Relaxed structures: Fd-3m C(100) on Pm-3m RbGeI3(100)

10 cells of C(100) on 2 of RbGeI3(100), with [01-3] along [001]; the film is strained by +3.5% and +3.5% in the plane and −0.8% along its normal. The learned potential PET-MAD placed the film on the substrate, for up to three pairs of terminations. DFT then relaxed up to 6 Å on each side of the interface, with the rest of the substrate held and the rest of the film rigid, and the same atoms of each slab alone.

The strained slab of Fd-3m C(100) alone (C160H20), relaxed in r2SCAN+rVV10:
180
Lattice="0 5.8259 0 -11.6519 0 0 0 0 28" pbc="T T F"
C -1.563 0.199 6.914
C -7.676 0.383 6.92
C -10.408 1.712 7.098
C -4.568 1.707 7.084
C -5.813 2.311 7.084
C 0.001 2.319 7.097
C -9.241 4.092 7.095
C -3.425 4.096 7.084
C -10.484 4.698 7.097
C -4.67 4.699 7.085
C -10.446 0.292 7.744
C -6.886 1.359 7.706
C -1.112 1.385 7.686
C -9.387 2.685 7.747
C -3.559 2.688 7.739
C -11.504 3.725 7.749
C -5.681 3.719 7.74
C -8.129 5.023 7.691
C -2.353 5.05 7.703
C -4.617 0.29 7.751
C -8.137 2.062 8.567
C -2.302 2.072 8.558
C -6.936 4.337 8.559
C -1.105 4.345 8.568
C -11.631 0.769 8.688
C -5.801 0.768 8.693
C -9.262 5.641 8.69
C -3.434 5.639 8.695
C -10.445 3.204 8.788
C -4.62 3.203 8.783
C -8.682 0.915 9.535
C -2.861 0.921 9.536
C -7.527 3.2 9.469
C -1.713 3.206 9.472
C -6.377 5.488 9.535
C -0.557 5.493 9.533
C -11.037 2.011 9.588
C -5.206 2.009 9.588
C -9.854 4.396 9.589
C -4.035 4.399 9.588
C -7.529 0.289 10.421
C -1.709 0.293 10.42
C -9.861 1.457 10.442
C -4.034 1.462 10.443
C -6.375 2.61 10.419
C -0.551 2.612 10.419
C -8.687 3.795 10.419
C -2.866 3.8 10.419
C -5.206 4.947 10.444
C -11.03 4.951 10.442
C -10.445 0.291 11.312
C -4.62 0.291 11.312
C -6.95 1.456 11.312
C -1.124 1.456 11.312
C -9.28 2.621 11.312
C -3.454 2.621 11.312
C -11.611 3.787 11.312
C -5.785 3.787 11.312
C -8.115 4.952 11.312
C -2.289 4.952 11.312
C -11.611 0.874 12.194
C -5.785 0.874 12.194
C -8.115 2.039 12.194
C -2.289 2.039 12.194
C -10.445 3.204 12.194
C -4.62 3.204 12.194
C -6.95 4.369 12.194
C -1.124 4.369 12.194
C -9.28 5.534 12.194
C -3.454 5.534 12.194
C -8.698 0.874 13.077
C -2.872 0.874 13.077
C -11.028 2.039 13.077
C -5.202 2.039 13.077
C -7.532 3.204 13.077
C -1.707 3.204 13.077
C -9.863 4.369 13.077
C -4.037 4.369 13.077
C -6.367 5.534 13.077
C -0.541 5.534 13.077
C -7.532 0.291 13.959
C -1.707 0.291 13.959
C -9.863 1.456 13.959
C -4.037 1.456 13.959
C -6.367 2.621 13.959
C -0.541 2.621 13.959
C -8.698 3.787 13.959
C -2.872 3.787 13.959
C -11.028 4.952 13.959
C -5.202 4.952 13.959
C -10.445 0.291 14.841
C -4.62 0.291 14.841
C -6.95 1.456 14.841
C -1.124 1.456 14.841
C -9.28 2.621 14.841
C -3.454 2.621 14.841
C -11.611 3.787 14.841
C -5.785 3.787 14.841
C -8.115 4.952 14.841
C -2.289 4.952 14.841
C -11.611 0.874 15.724
C -5.785 0.874 15.724
C -8.115 2.039 15.724
C -2.289 2.039 15.724
C -10.445 3.204 15.724
C -4.62 3.204 15.724
C -6.95 4.369 15.724
C -1.124 4.369 15.724
C -9.28 5.534 15.724
C -3.454 5.534 15.724
C -8.697 0.873 16.602
C -2.871 0.873 16.602
C -11.027 2.038 16.602
C -5.201 2.038 16.602
C -7.532 3.204 16.602
C -1.706 3.204 16.602
C -9.862 4.369 16.602
C -4.036 4.369 16.602
C -6.366 5.534 16.602
C -0.54 5.534 16.602
C -7.532 0.291 17.483
C -1.706 0.291 17.483
C -9.862 1.456 17.483
C -4.036 1.456 17.483
C -6.366 2.621 17.483
C -0.54 2.621 17.483
C -8.697 3.787 17.483
C -2.871 3.787 17.483
C -11.027 4.952 17.483
C -5.201 4.952 17.483
C -10.441 0.29 18.359
C -4.615 0.29 18.359
C -6.946 1.455 18.359
C -1.12 1.455 18.359
C -9.276 2.62 18.359
C -3.45 2.62 18.359
C -11.607 3.785 18.359
C -5.78 3.785 18.359
C -8.111 4.95 18.359
C -2.285 4.95 18.359
C -11.603 0.871 19.253
C -5.777 0.871 19.253
C -8.107 2.036 19.253
C -2.281 2.036 19.253
C -10.438 3.201 19.253
C -4.612 3.201 19.253
C -6.942 4.366 19.253
C -1.116 4.366 19.253
C -9.273 5.531 19.253
C -3.447 5.531 19.253
C -8.827 0.939 20.081
C -3.001 0.939 20.081
C -11.158 2.104 20.081
C -5.332 2.104 20.081
C -7.662 3.27 20.081
C -1.836 3.27 20.081
C -9.992 4.435 20.081
C -4.167 4.435 20.081
C -6.497 5.6 20.081
C -0.671 5.6 20.081
H -7.399 0.217 20.351
H -1.573 0.217 20.351
H -9.729 1.382 20.351
H -3.903 1.382 20.351
H -6.234 2.547 20.351
H -0.408 2.547 20.351
H -8.564 3.713 20.351
H -2.738 3.713 20.351
H -10.894 4.878 20.351
H -5.068 4.878 20.351
H -8.436 0.745 21.079
H -2.61 0.745 21.079
H -10.766 1.911 21.079
H -4.94 1.911 21.079
H -7.271 3.076 21.079
H -1.445 3.076 21.079
H -9.601 4.241 21.079
H -3.775 4.241 21.079
H -6.105 5.406 21.079
H -0.279 5.406 21.079
